Relaxed structures from a DFT study of interstitial H in a stack of monoclinic HfO2(001) between TaC(001) electrodes

They can include metastable forms and reference structures, such as a clean host or a free molecule. Learned potentials proposed many of the starting structures, and made any amorphous part.

A periodic cell (C65HHf60O120Ta65), relaxed in r2SCAN:
311
Lattice="11.465 0 0 0.1213 11.555 0 0.0955 0.932 28.1631" pbc="T T T"
Ta 11.361 0.494 0.033
C 10.883 2.724 0.025
C 3.834 3.558 0.003
C 8.316 4.513 0.004
C 1.213 5.373 0.001
Ta 3.366 5.722 0.022
Ta 7.965 6.664 0.049
Ta 5.169 8.582 0.017
Ta 9.776 9.399 0.013
C 9.165 0.067 0.065
Ta 4.25 1.338 0.076
Ta 8.778 2.344 0.094
Ta 1.611 3.156 0.089
Ta 6.085 3.955 0.077
Ta 0.856 7.586 0.063
C 4.863 10.722 0.077
Ta 7.112 11.216 0.092
Ta 10.51 4.982 0.21
Ta 5.578 6.296 2.019
C 11.357 0.495 2.231
Ta 2.076 0.932 2.215
C 4.299 1.363 2.224
Ta 6.554 1.818 2.179
C 1.664 3.148 2.236
Ta 3.912 3.607 2.238
C 3.454 5.818 2.204
C 7.869 6.725 2.216
Ta 10.105 7.224 2.24
C 0.845 7.603 2.222
Ta 3.05 8.035 2.211
C 5.266 8.499 2.2
Ta 7.494 8.918 2.157
C 9.688 9.391 2.211
Ta 0.428 9.864 2.235
C 2.638 10.262 2.203
Ta 4.829 10.679 2.247
C 7.064 11.151 2.236
C 8.722 2.277 2.259
Ta 10.888 2.654 2.251
C 6.067 4.047 2.256
Ta 8.211 4.525 2.284
C 10.506 4.944 2.253
Ta 1.324 5.372 2.257
Ta 9.306 11.576 2.254
H 6.389 5.777 3.832
C 2.096 0.927 4.449
Ta 4.295 1.34 4.439
Ta 1.66 3.16 4.45
Ta 3.43 5.825 4.439
C 3.057 8.031 4.417
C 7.488 8.947 4.447
C 0.439 9.833 4.438
C 4.843 10.712 4.443
Ta 7.046 11.163 4.447
Ta 11.383 0.521 4.461
C 6.516 1.795 4.455
Ta 8.735 2.268 4.467
C 10.934 2.712 4.499
C 3.87 3.579 4.451
Ta 6.074 3.875 4.488
C 8.297 4.496 4.457
Ta 10.534 4.922 4.463
C 1.245 5.369 4.465
C 5.629 6.296 4.473
Ta 8.014 6.788 4.486
C 10.121 7.173 4.475
Ta 0.813 7.578 4.474
Ta 5.292 8.531 4.453
Ta 9.684 9.392 4.464
Ta 2.645 10.236 4.46
C 9.277 11.61 4.46
Ta 8.287 4.502 6.627
Ta 3.082 7.986 6.617
Ta 0.398 9.836 6.636
Ta 4.891 10.684 6.64
C 11.371 0.492 6.697
Ta 2.109 0.983 6.68
C 4.305 1.363 6.663
Ta 6.514 1.815 6.728
C 8.727 2.273 6.672
C 1.674 3.152 6.706
Ta 3.863 3.612 6.663
C 6.08 4.03 6.664
C 10.515 4.94 6.707
Ta 1.286 5.336 6.686
C 3.471 5.808 6.679
Ta 5.673 6.272 6.738
C 7.893 6.713 6.664
Ta 10.068 7.18 6.729
C 0.841 7.592 6.673
C 5.284 8.482 6.658
Ta 7.507 8.937 6.738
C 9.691 9.393 6.666
C 2.647 10.251 6.665
C 7.072 11.158 6.652
Ta 9.285 11.594 6.671
Ta 10.929 2.706 6.79
Ta 2.637 10.162 8.721
Ta 4.258 1.274 8.833
Ta 8.721 2.295 8.823
Ta 6.045 3.982 8.811
C 8.295 4.487 8.838
Ta 7.885 6.576 8.824
Ta 0.863 7.588 8.819
C 3.049 8.01 8.841
Ta 5.242 8.552 8.807
Ta 9.765 9.489 8.824
Ta 7.086 11.249 8.807
Ta 11.435 0.489 8.856
C 2.155 0.928 8.928
C 6.488 1.834 8.941
Ta 1.707 3.197 8.904
C 3.86 3.587 8.867
Ta 10.526 4.929 8.86
Ta 3.437 5.851 8.882
C 0.466 9.821 8.862
C 4.84 10.683 8.908
C 9.307 11.629 8.913
C 1.254 5.376 8.972
C 5.677 6.23 8.992
C 10.033 7.141 9.008
C 7.512 9.008 8.974
C 10.911 2.708 9.169
O 4.403 1.448 10.947
O 7.826 6.526 10.927
O 0.299 7.697 10.905
O 8.404 2.436 10.976
O 5.697 8.399 10.953
O 9.687 9.629 11.014
O 0.926 11.672 10.988
Hf 6.412 1.868 11.137
O 1.727 2.959 11.126
O 6.048 3.996 11.136
O 3.719 5.686 11.05
O 7.088 11.369 11.062
Hf 5.8 6.019 11.154
Hf 7.55 9.438 11.168
O 10.312 5.052 11.312
O 2.958 8.767 11.28
Hf 10.189 3.01 11.413
Hf 9.807 7.008 11.381
Hf 2.543 1.059 11.63
Hf 10.954 10.846 12.013
Hf 2.693 4.383 12.22
Hf 1.57 7.943 12.316
O 10.28 1.179 12.409
Hf 4.516 9.117 12.419
O 8.443 8.25 12.595
O 3.618 10.936 12.627
O 1.7 6.017 12.784
O 3.256 2.505 13.185
O 5.428 7.223 13.212
O 0.79 9.64 13.18
O 6.4 9.81 13.309
O 1.492 0.652 13.502
O 6.021 1.557 13.527
O 9.223 3.159 13.474
O 11.018 7.311 13.48
O 4.192 4.838 13.644
O 1.059 3.881 13.78
O 8.108 6.078 13.921
O 3.224 8.478 13.903
O 10.147 10.78 13.934
Hf 7.307 7.881 14.201
Hf 9.536 1.263 14.34
Hf 4.921 3.094 14.407
Hf 2.471 10.567 14.369
Hf 0.423 5.728 14.469
Hf 6.264 11.354 14.693
Hf 1.69 2.249 14.758
Hf 4.136 6.648 14.817
Hf 10.836 9.038 14.818
Hf 8.495 4.438 14.856
O 11.18 1.8 15.218
O 6.546 3.991 15.208
O 4.306 11.07 15.168
O 2.084 6.343 15.31
O 8.893 8.614 15.256
O 8.153 11.766 15.484
O 10.456 4.772 15.685
O 3.568 2.48 15.78
O 5.975 7.024 15.794
O 1.29 9.417 15.762
O 6.606 9.607 16.026
O 8.897 2.57 16.065
O 11.276 7.219 16.12
O 2.084 11.882 16.056
O 4.333 5.001 16.233
O 5.789 1.054 16.418
O 3.674 7.876 16.541
O 1.3 3.317 16.579
O 10.487 10.139 16.599
O 8.21 5.458 16.719
Hf 3.833 0.57 17.011
Hf 10.757 2.911 17.014
Hf 1.69 7.537 17.041
Hf 8.481 9.777 16.965
Hf 6.196 5.207 17.098
Hf 7.536 1.597 17.324
Hf 9.934 6.237 17.442
Hf 5.386 8.524 17.395
Hf 0.78 10.824 17.408
Hf 3.029 3.947 17.467
O 11.212 1.082 17.769
O 8.963 8.002 17.825
O 4.463 10.341 17.802
O 6.67 3.388 17.858
O 2.155 5.773 17.911
O 8.56 11.484 18.239
O 3.882 2.214 18.359
O 10.83 4.548 18.368
O 6.263 6.835 18.439
O 1.709 9.153 18.397
O 9.276 2.486 18.646
O 2.476 11.695 18.62
O 0.147 7.107 18.747
O 7.05 9.401 18.654
O 4.757 4.75 18.825
O 6.476 1.245 19.161
O 4.295 8.196 19.218
O 1.956 3.622 19.256
O 8.909 5.93 19.341
O 11.242 10.535 19.254
Hf 10.126 0.762 19.58
Hf 3.365 10.008 19.622
Hf 5.638 3.055 19.689
Hf 1.072 5.438 19.686
Hf 7.935 7.725 19.68
Hf 2.385 1.768 19.984
Hf 9.357 4.094 20.03
Hf 7.099 11.028 20.015
Hf 4.814 6.448 20.123
Hf 0.182 8.735 20.11
O 0.376 1.487 20.382
O 9.646 8.522 20.393
O 5.102 10.707 20.428
O 7.374 3.672 20.547
O 2.821 6.054 20.538
O 4.264 2.081 20.931
O 8.971 11.28 20.882
O 11.231 4.379 20.986
O 6.7 6.67 21.085
O 2.089 9.018 21.054
O 9.585 2.198 21.245
O 2.795 11.481 21.194
O 7.347 9.181 21.278
O 0.568 6.827 21.383
O 5.167 4.481 21.536
O 2.01 2.793 21.833
O 4.409 7.599 21.834
O 6.731 12.188 21.863
O 9.031 4.939 21.976
O 11.257 9.731 21.983
Hf 4.715 11.805 22.192
Hf 11.464 2.48 22.256
Hf 2.461 7.179 22.32
Hf 9.203 9.495 22.272
Hf 7.079 4.755 22.38
Hf 8.302 1.443 22.632
Hf 3.671 3.474 22.615
Hf 10.795 5.719 22.716
Hf 1.552 10.531 22.673
O 9.642 7.47 22.797
Hf 6.145 8.157 22.77
O 3.13 5.423 23.141
O 0.603 12.289 23.094
O 5.293 10.088 23.174
O 4.541 1.866 23.511
O 7.246 3.045 23.495
O 9.16 11.297 23.46
O 0.224 4.042 23.573
O 6.934 6.347 23.715
O 2.422 8.836 23.724
O 3.237 11.419 23.693
O 9.94 2.155 23.856
O 7.844 9.006 23.882
O 1.033 6.662 24.05
O 4.963 7.931 24.423
O 2.772 3.324 24.517
O 9.82 5.396 24.616
Hf 8.801 7.13 24.646
O 0.591 10.342 24.597
Hf 4.057 9.778 24.803
Hf 10.701 11.813 24.814
Hf 2.25 5.231 25.021
Hf 3.253 1.458 25.17
Hf 0.692 8.439 25.157
O 10.306 8.175 25.279
Hf 10.621 3.553 25.425
Hf 6.773 2.72 25.917
Hf 5.67 6.681 25.879
Hf 7.615 10.161 25.876
O 7.248 12.172 25.921
O 11.372 1.659 25.994
O 6.19 4.758 25.993
O 3.583 6.344 25.985
O 4.761 2.148 26.12
O 8.759 3.171 26.124
O 0.923 4.346 26.137
O 7.558 7.753 26.102
O 5.581 9.831 26.066
O 9.624 10.646 26.057
O 3.098 11.185 26.079
C 2.203 1.876 28.02
C 5.713 7.141 28.033
C 6.636 2.739 28.123
C 10.188 8.095 28.15
C 3.157 8.974 28.057
C 7.591 9.913 28.075
C 0.541 10.769 28.096
Ta 2.709 11.208 28.151

A periodic cell (C65HHf60O120Ta65), relaxed in r2SCAN:
311
Lattice="11.465 0 0 0.1213 11.555 0 0.0955 0.932 28.1631" pbc="T T T"
Ta 11.377 0.488 0.041
C 10.891 2.716 0.022
C 1.219 5.363 0.006
Ta 3.382 5.688 0.032
Ta 5.158 8.526 0.006
Ta 9.784 9.41 0.001
C 9.176 0.07 0.06
Ta 4.246 1.352 0.071
Ta 8.799 2.317 0.087
Ta 1.598 3.14 0.093
Ta 6.12 3.986 0.074
Ta 7.961 6.694 0.06
Ta 0.869 7.577 0.054
C 4.876 10.688 0.094
Ta 7.117 11.168 0.086
Ta 10.506 4.975 0.203
Ta 5.596 6.097 2.086
Ta 7.647 9.009 2.117
C 11.363 0.499 2.229
Ta 2.114 0.894 2.223
C 4.307 1.369 2.231
Ta 6.531 1.836 2.2
Ta 10.901 2.688 2.25
C 1.662 3.142 2.24
Ta 3.889 3.564 2.244
C 3.452 5.803 2.213
C 7.863 6.727 2.202
C 0.844 7.595 2.226
Ta 3.003 8.056 2.218
C 5.237 8.499 2.174
C 9.731 9.4 2.219
Ta 0.398 9.819 2.23
C 2.647 10.257 2.215
C 7.068 11.166 2.243
C 8.729 2.268 2.257
C 6.088 3.999 2.251
Ta 8.254 4.506 2.269
C 10.506 4.943 2.254
Ta 1.318 5.398 2.267
Ta 10.128 7.197 2.257
Ta 4.862 10.749 2.257
Ta 9.277 11.586 2.257
H 6.016 7.959 2.795
Ta 4.308 1.369 4.442
Ta 3.503 5.829 4.444
C 5.665 6.273 4.428
Ta 7.835 6.743 4.444
C 3.046 8.036 4.429
C 7.468 8.936 4.44
C 0.437 9.832 4.441
Ta 11.377 0.529 4.463
C 2.096 0.935 4.452
C 6.51 1.825 4.455
Ta 8.733 2.271 4.47
C 10.93 2.714 4.502
Ta 1.626 3.163 4.452
C 3.875 3.593 4.452
Ta 6.115 4.058 4.453
C 8.298 4.505 4.452
Ta 10.493 4.916 4.462
C 1.251 5.372 4.468
C 10.091 7.163 4.473
Ta 0.862 7.577 4.471
Ta 9.693 9.391 4.473
Ta 2.64 10.253 4.471
C 4.841 10.71 4.455
Ta 7.051 11.118 4.455
C 9.272 11.614 4.462
Ta 5.217 8.517 4.604
Ta 8.298 4.516 6.636
Ta 3.047 7.982 6.635
Ta 0.377 9.83 6.641
C 11.364 0.495 6.695
Ta 2.117 0.989 6.675
C 4.302 1.38 6.663
Ta 6.492 1.834 6.705
C 8.722 2.275 6.673
C 1.669 3.158 6.705
Ta 3.851 3.61 6.661
C 6.081 4.046 6.656
C 10.505 4.944 6.703
Ta 1.264 5.341 6.684
C 3.46 5.81 6.687
Ta 5.677 6.247 6.736
C 7.877 6.717 6.654
Ta 10.051 7.186 6.704
C 0.826 7.59 6.675
C 5.264 8.493 6.704
Ta 7.517 8.946 6.748
C 9.681 9.392 6.663
C 2.635 10.259 6.676
Ta 4.893 10.724 6.65
C 7.068 11.169 6.655
Ta 9.266 11.588 6.668
Ta 10.935 2.707 6.793
Ta 2.627 10.171 8.727
Ta 11.427 0.495 8.848
Ta 4.248 1.283 8.839
Ta 8.723 2.296 8.82
Ta 6.047 3.988 8.817
C 8.287 4.491 8.839
Ta 7.873 6.581 8.826
Ta 0.86 7.592 8.825
Ta 5.225 8.559 8.809
Ta 9.755 9.493 8.825
Ta 7.079 11.261 8.81
C 2.149 0.933 8.929
C 6.483 1.844 8.936
Ta 1.69 3.2 8.908
C 3.856 3.594 8.863
Ta 10.512 4.932 8.859
Ta 3.428 5.848 8.887
C 3.032 8.015 8.859
C 0.457 9.825 8.862
C 4.833 10.696 8.921
C 9.299 11.635 8.911
C 1.247 5.38 8.973
C 5.665 6.236 8.988
C 10.021 7.141 9.006
C 7.507 9.013 8.979
C 10.903 2.717 9.169
O 4.398 1.459 10.946
O 7.819 6.523 10.928
O 0.292 7.703 10.903
O 8.401 2.44 10.973
O 5.696 8.4 10.962
O 9.683 9.64 11.013
O 0.928 11.671 10.991
Hf 6.409 1.876 11.135
O 1.721 2.96 11.127
O 6.045 4.003 11.132
O 3.714 5.689 11.053
O 7.085 11.379 11.061
Hf 5.793 6.027 11.153
Hf 7.546 9.447 11.169
O 10.307 5.056 11.311
O 2.956 8.771 11.286
Hf 10.185 3.014 11.417
Hf 9.798 7.009 11.379
Hf 2.54 1.059 11.636
Hf 10.955 10.849 12.015
Hf 2.688 4.384 12.222
Hf 1.566 7.944 12.315
O 10.278 1.181 12.408
Hf 4.514 9.119 12.424
O 8.44 8.253 12.59
O 3.618 10.94 12.629
O 1.693 6.018 12.781
O 3.252 2.506 13.187
O 5.427 7.224 13.215
O 0.79 9.641 13.182
O 6.4 9.815 13.309
O 1.488 0.652 13.505
O 6.017 1.561 13.53
O 9.222 3.163 13.472
O 11.017 7.314 13.481
O 4.188 4.839 13.642
O 1.057 3.882 13.781
O 8.111 6.082 13.921
O 3.221 8.478 13.906
O 10.148 10.783 13.937
Hf 7.306 7.883 14.2
Hf 9.534 1.265 14.341
Hf 4.918 3.098 14.409
Hf 2.469 10.568 14.371
Hf 0.421 5.73 14.469
Hf 6.262 11.357 14.693
Hf 1.689 2.25 14.76
Hf 4.135 6.649 14.818
Hf 10.835 9.039 14.819
Hf 8.495 4.441 14.856
O 11.178 1.802 15.217
O 6.546 3.995 15.205
O 4.305 11.069 15.169
O 2.083 6.343 15.309
O 8.893 8.617 15.253
O 8.152 11.767 15.484
O 10.455 4.773 15.685
O 3.568 2.479 15.781
O 5.975 7.024 15.795
O 1.29 9.417 15.763
O 6.606 9.607 16.024
O 8.895 2.571 16.062
O 11.275 7.22 16.119
O 2.083 11.882 16.058
O 4.333 4.998 16.23
O 5.788 1.052 16.421
O 3.674 7.874 16.542
O 1.299 3.316 16.581
O 10.486 10.138 16.6
O 8.209 5.457 16.72
Hf 3.832 0.569 17.012
Hf 10.755 2.912 17.013
Hf 1.689 7.536 17.041
Hf 8.48 9.778 16.965
Hf 6.196 5.207 17.097
Hf 7.536 1.597 17.325
Hf 9.934 6.237 17.442
Hf 5.387 8.523 17.395
Hf 0.779 10.824 17.41
Hf 3.03 3.946 17.468
O 11.211 1.082 17.767
O 8.963 8.002 17.823
O 4.463 10.34 17.802
O 6.667 3.386 17.854
O 2.155 5.771 17.909
O 8.56 11.483 18.24
O 3.883 2.213 18.36
O 10.831 4.547 18.368
O 6.263 6.834 18.439
O 1.709 9.153 18.397
O 9.275 2.486 18.643
O 2.476 11.694 18.621
O 0.148 7.106 18.746
O 7.05 9.401 18.652
O 4.756 4.75 18.822
O 6.478 1.245 19.163
O 4.295 8.194 19.217
O 1.959 3.621 19.257
O 8.911 5.932 19.339
O 11.243 10.535 19.255
Hf 10.127 0.762 19.578
Hf 3.365 10.006 19.622
Hf 5.637 3.054 19.688
Hf 1.074 5.437 19.685
Hf 7.935 7.725 19.679
Hf 2.389 1.767 19.985
Hf 9.359 4.095 20.028
Hf 7.099 11.027 20.015
Hf 4.814 6.447 20.122
Hf 0.182 8.734 20.109
O 0.379 1.487 20.378
O 9.646 8.522 20.392
O 5.102 10.705 20.429
O 7.374 3.677 20.537
O 2.822 6.051 20.538
O 4.267 2.078 20.934
O 8.971 11.283 20.885
O 11.234 4.377 20.984
O 6.7 6.671 21.084
O 2.09 9.016 21.053
O 9.586 2.198 21.239
O 2.797 11.479 21.195
O 7.348 9.18 21.277
O 0.57 6.826 21.382
O 5.167 4.479 21.534
O 2.013 2.791 21.835
O 4.409 7.598 21.831
O 6.73 12.182 21.863
O 9.034 4.94 21.971
O 11.258 9.728 21.982
Hf 4.716 11.801 22.195
Hf 11.466 2.479 22.252
Hf 2.463 7.175 22.321
Hf 9.204 9.492 22.271
Hf 7.082 4.748 22.376
Hf 8.305 1.436 22.625
Hf 3.674 3.471 22.619
Hf 10.798 5.716 22.713
Hf 1.554 10.526 22.672
O 9.646 7.468 22.796
Hf 6.146 8.152 22.768
O 3.132 5.419 23.143
O 0.605 12.286 23.087
O 5.295 10.083 23.176
O 4.54 1.861 23.517
O 7.252 3.04 23.474
O 9.159 11.291 23.462
O 0.227 4.038 23.568
O 6.929 6.339 23.717
O 2.424 8.831 23.722
O 3.237 11.414 23.698
O 9.943 2.151 23.849
O 7.846 8.996 23.878
O 1.035 6.658 24.05
O 4.958 7.92 24.416
O 2.776 3.322 24.524
O 9.819 5.388 24.61
Hf 8.802 7.122 24.643
O 0.596 10.34 24.594
Hf 4.06 9.769 24.804
Hf 10.709 11.814 24.806
Hf 2.251 5.228 25.025
Hf 3.247 1.45 25.174
Hf 0.69 8.437 25.156
O 10.303 8.166 25.287
Hf 10.621 3.546 25.416
Hf 6.773 2.701 25.935
Hf 5.676 6.672 25.868
Hf 7.627 10.145 25.878
O 7.246 12.161 25.933
O 11.384 1.658 25.986
O 6.199 4.746 26
O 3.591 6.333 25.988
O 4.758 2.134 26.128
O 8.762 3.156 26.122
O 0.915 4.348 26.134
O 7.553 7.738 26.096
O 5.588 9.804 26.067
O 9.639 10.645 26.053
O 3.112 11.176 26.088
C 2.209 1.869 28.016
C 5.716 7.135 28.038
C 6.644 2.731 28.128
C 3.169 8.96 28.073
C 7.604 9.899 28.062
C 0.559 10.765 28.091
C 3.933 4.477 28.16
C 8.415 5.441 28.157
C 10.192 8.088 28.157
Ta 2.718 11.206 28.155

A periodic cell (C65HHf60O120Ta65), relaxed in r2SCAN:
311
Lattice="11.465 0 0 0.1213 11.555 0 0.0955 0.932 28.1631" pbc="T T T"
Ta 11.363 0.487 0.034
C 10.882 2.719 0.025
C 1.211 5.369 0
Ta 3.363 5.719 0.017
Ta 7.965 6.667 0.047
Ta 5.17 8.573 0.026
Ta 9.774 9.395 0.016
C 9.161 0.061 0.066
Ta 4.245 1.332 0.072
Ta 8.781 2.334 0.092
Ta 1.606 3.152 0.085
Ta 6.088 3.948 0.064
Ta 0.856 7.584 0.066
C 4.863 10.709 0.081
Ta 7.112 11.201 0.097
Ta 10.51 4.976 0.206
Ta 5.588 6.194 2.009
C 11.354 0.493 2.232
Ta 2.072 0.927 2.215
C 4.299 1.366 2.223
Ta 6.547 1.837 2.19
C 1.663 3.146 2.233
Ta 3.9 3.597 2.23
C 6.074 4.027 2.24
C 10.509 4.94 2.249
C 3.452 5.809 2.202
C 7.865 6.711 2.216
Ta 10.103 7.225 2.238
C 0.845 7.599 2.226
Ta 3.058 8.038 2.217
C 5.264 8.481 2.21
Ta 7.479 8.91 2.17
C 9.682 9.383 2.215
Ta 0.427 9.861 2.235
C 2.636 10.26 2.206
Ta 4.824 10.704 2.245
C 7.061 11.153 2.238
C 8.723 2.273 2.256
Ta 10.894 2.65 2.252
Ta 8.223 4.529 2.27
Ta 1.322 5.372 2.257
Ta 9.305 11.562 2.254
H 6.153 6.961 3.795
C 2.093 0.938 4.446
Ta 4.32 1.341 4.439
C 6.517 1.816 4.448
Ta 1.661 3.164 4.449
C 3.88 3.594 4.443
Ta 3.433 5.836 4.441
C 3.044 8.041 4.424
C 0.433 9.832 4.438
C 4.838 10.732 4.45
Ta 7.056 11.156 4.449
Ta 11.369 0.518 4.461
Ta 8.714 2.283 4.464
C 10.936 2.709 4.498
Ta 6.095 4.008 4.453
C 8.313 4.488 4.454
Ta 10.531 4.921 4.463
C 1.246 5.37 4.465
C 5.641 6.219 4.475
Ta 8.022 6.712 4.493
C 10.119 7.163 4.476
Ta 0.821 7.581 4.472
Ta 5.228 8.618 4.499
C 7.478 8.931 4.452
Ta 9.685 9.386 4.466
Ta 2.626 10.249 4.463
C 9.27 11.612 4.458
Ta 8.302 4.507 6.639
Ta 3.075 7.994 6.623
Ta 0.387 9.841 6.638
C 11.367 0.497 6.696
Ta 2.114 0.996 6.675
C 4.305 1.383 6.66
Ta 6.499 1.841 6.71
C 8.726 2.277 6.672
C 1.677 3.16 6.701
Ta 3.857 3.624 6.658
C 6.086 4.05 6.653
C 10.519 4.945 6.708
Ta 1.281 5.338 6.686
C 3.469 5.822 6.68
Ta 5.679 6.267 6.74
C 7.892 6.711 6.666
Ta 10.062 7.186 6.735
C 0.836 7.597 6.677
C 5.272 8.498 6.676
Ta 7.504 8.94 6.728
C 9.684 9.394 6.665
C 2.639 10.264 6.669
Ta 4.894 10.712 6.65
C 7.07 11.172 6.652
Ta 9.273 11.595 6.669
Ta 10.939 2.711 6.787
Ta 2.63 10.177 8.722
Ta 4.257 1.288 8.831
Ta 8.724 2.302 8.821
Ta 6.047 3.991 8.812
C 8.293 4.492 8.841
Ta 7.878 6.583 8.825
Ta 0.868 7.598 8.823
C 3.044 8.021 8.848
Ta 5.232 8.565 8.809
Ta 9.762 9.496 8.824
Ta 7.084 11.26 8.805
Ta 11.432 0.496 8.852
C 2.153 0.936 8.925
C 6.487 1.843 8.935
Ta 1.701 3.2 8.903
C 3.861 3.596 8.86
Ta 10.524 4.934 8.865
Ta 3.437 5.855 8.882
C 0.461 9.829 8.862
C 4.837 10.696 8.913
C 9.305 11.636 8.908
C 1.254 5.383 8.972
C 5.673 6.242 8.992
C 10.03 7.147 9.011
C 7.51 9.016 8.973
C 10.908 2.715 9.171
O 4.402 1.459 10.945
O 7.825 6.525 10.929
O 0.298 7.707 10.906
O 8.403 2.44 10.975
O 3.717 5.688 11.05
O 5.699 8.407 10.956
O 9.685 9.643 11.014
O 0.93 11.675 10.989
Hf 6.411 1.876 11.133
O 1.729 2.963 11.124
O 6.048 4.003 11.129
O 7.087 11.379 11.059
Hf 5.799 6.027 11.153
Hf 7.55 9.449 11.169
O 10.312 5.057 11.306
O 2.962 8.764 11.286
Hf 10.187 3.016 11.417
Hf 9.805 7.013 11.376
Hf 2.544 1.063 11.633
Hf 10.958 10.85 12.015
Hf 2.693 4.386 12.222
Hf 1.57 7.944 12.319
O 10.282 1.183 12.409
Hf 4.517 9.121 12.423
O 8.443 8.255 12.591
O 3.619 10.939 12.627
O 1.698 6.018 12.784
O 3.256 2.508 13.187
O 5.431 7.227 13.212
O 0.793 9.643 13.182
O 6.404 9.816 13.308
O 1.492 0.655 13.504
O 6.02 1.562 13.529
O 9.225 3.164 13.473
O 11.021 7.315 13.483
O 4.194 4.841 13.642
O 1.059 3.883 13.78
O 8.113 6.082 13.922
O 3.226 8.481 13.907
O 10.15 10.784 13.936
Hf 7.31 7.884 14.199
Hf 9.537 1.266 14.341
Hf 4.921 3.099 14.41
Hf 2.472 10.569 14.37
Hf 0.424 5.73 14.471
Hf 6.266 11.358 14.693
Hf 1.691 2.252 14.759
Hf 4.138 6.65 14.818
Hf 10.838 9.04 14.82
Hf 8.498 4.441 14.857
O 11.181 1.801 15.219
O 6.549 3.994 15.207
O 4.308 11.071 15.168
O 2.086 6.344 15.31
O 8.895 8.617 15.255
O 8.154 11.769 15.484
O 10.457 4.774 15.687
O 3.569 2.48 15.781
O 5.977 7.025 15.794
O 1.293 9.418 15.764
O 6.608 9.608 16.025
O 8.898 2.572 16.064
O 11.277 7.221 16.121
O 2.085 11.883 16.058
O 4.335 4.999 16.231
O 5.791 1.055 16.42
O 3.676 7.875 16.543
O 1.301 3.318 16.581
O 10.488 10.139 16.6
O 8.211 5.458 16.721
Hf 3.835 0.57 17.011
Hf 10.758 2.912 17.014
Hf 1.692 7.537 17.042
Hf 8.482 9.777 16.965
Hf 6.198 5.208 17.098
Hf 7.538 1.598 17.325
Hf 9.936 6.237 17.443
Hf 5.389 8.524 17.395
Hf 0.781 10.824 17.41
Hf 3.031 3.947 17.468
O 11.214 1.083 17.77
O 8.965 8.002 17.824
O 4.464 10.341 17.802
O 6.671 3.388 17.858
O 2.156 5.772 17.911
O 8.562 11.484 18.24
O 3.884 2.214 18.36
O 10.832 4.547 18.37
O 6.265 6.834 18.439
O 1.711 9.153 18.398
O 9.277 2.486 18.646
O 2.478 11.694 18.621
O 0.149 7.106 18.748
O 7.052 9.401 18.654
O 4.758 4.75 18.825
O 6.478 1.244 19.162
O 4.297 8.195 19.218
O 1.958 3.62 19.257
O 8.912 5.93 19.342
O 11.244 10.534 19.256
Hf 10.128 0.761 19.579
Hf 3.366 10.006 19.622
Hf 5.638 3.054 19.689
Hf 1.074 5.436 19.686
Hf 7.936 7.724 19.68
Hf 2.388 1.767 19.985
Hf 9.359 4.094 20.031
Hf 7.101 11.028 20.015
Hf 4.815 6.447 20.123
Hf 0.183 8.734 20.11
O 0.379 1.485 20.383
O 9.647 8.521 20.393
O 5.103 10.705 20.428
O 7.375 3.672 20.545
O 2.823 6.052 20.538
O 4.266 2.078 20.933
O 8.971 11.28 20.884
O 11.233 4.377 20.987
O 6.701 6.669 21.085
O 2.091 9.016 21.055
O 9.587 2.196 21.244
O 2.796 11.479 21.195
O 7.349 9.179 21.278
O 0.57 6.825 21.384
O 5.169 4.478 21.537
O 2.012 2.79 21.834
O 4.41 7.597 21.834
O 6.732 12.184 21.863
O 9.033 4.937 21.976
O 11.258 9.728 21.984
Hf 4.717 11.802 22.192
Hf 11.466 2.476 22.256
Hf 2.463 7.176 22.321
Hf 9.205 9.492 22.272
Hf 7.081 4.749 22.38
Hf 8.305 1.436 22.629
Hf 3.673 3.47 22.617
Hf 10.797 5.715 22.715
Hf 1.553 10.528 22.674
O 9.644 7.467 22.797
Hf 6.147 8.153 22.768
O 3.131 5.419 23.142
O 0.606 12.286 23.096
O 5.297 10.085 23.175
O 4.543 1.862 23.514
O 7.249 3.039 23.491
O 9.161 11.292 23.46
O 0.226 4.038 23.573
O 6.934 6.342 23.716
O 2.423 8.832 23.726
O 3.239 11.415 23.694
O 9.941 2.15 23.855
O 7.845 9.001 23.882
O 1.034 6.658 24.051
O 4.963 7.925 24.419
O 2.773 3.319 24.519
O 9.819 5.39 24.614
Hf 8.803 7.124 24.645
O 0.59 10.337 24.598
Hf 4.061 9.772 24.802
Hf 10.7 11.807 24.815
Hf 2.25 5.225 25.021
Hf 3.25 1.451 25.171
Hf 0.694 8.435 25.16
O 10.308 8.168 25.281
Hf 10.619 3.546 25.422
Hf 6.773 2.705 25.914
Hf 5.671 6.671 25.871
Hf 7.614 10.15 25.877
O 7.244 12.162 25.919
O 11.371 1.654 25.995
O 6.189 4.745 25.988
O 3.582 6.342 25.982
O 4.76 2.136 26.122
O 8.757 3.159 26.122
O 0.92 4.341 26.136
O 7.557 7.746 26.099
O 5.58 9.817 26.072
O 9.621 10.64 26.059
O 3.1 11.175 26.081
C 2.203 1.87 28.015
C 5.713 7.127 28.026
C 6.638 2.726 28.122
C 3.16 8.967 28.068
C 7.588 9.903 28.08
C 0.54 10.764 28.096
C 3.926 4.481 28.157
C 8.413 5.439 28.157
C 10.188 8.091 28.15
Ta 2.71 11.199 28.151
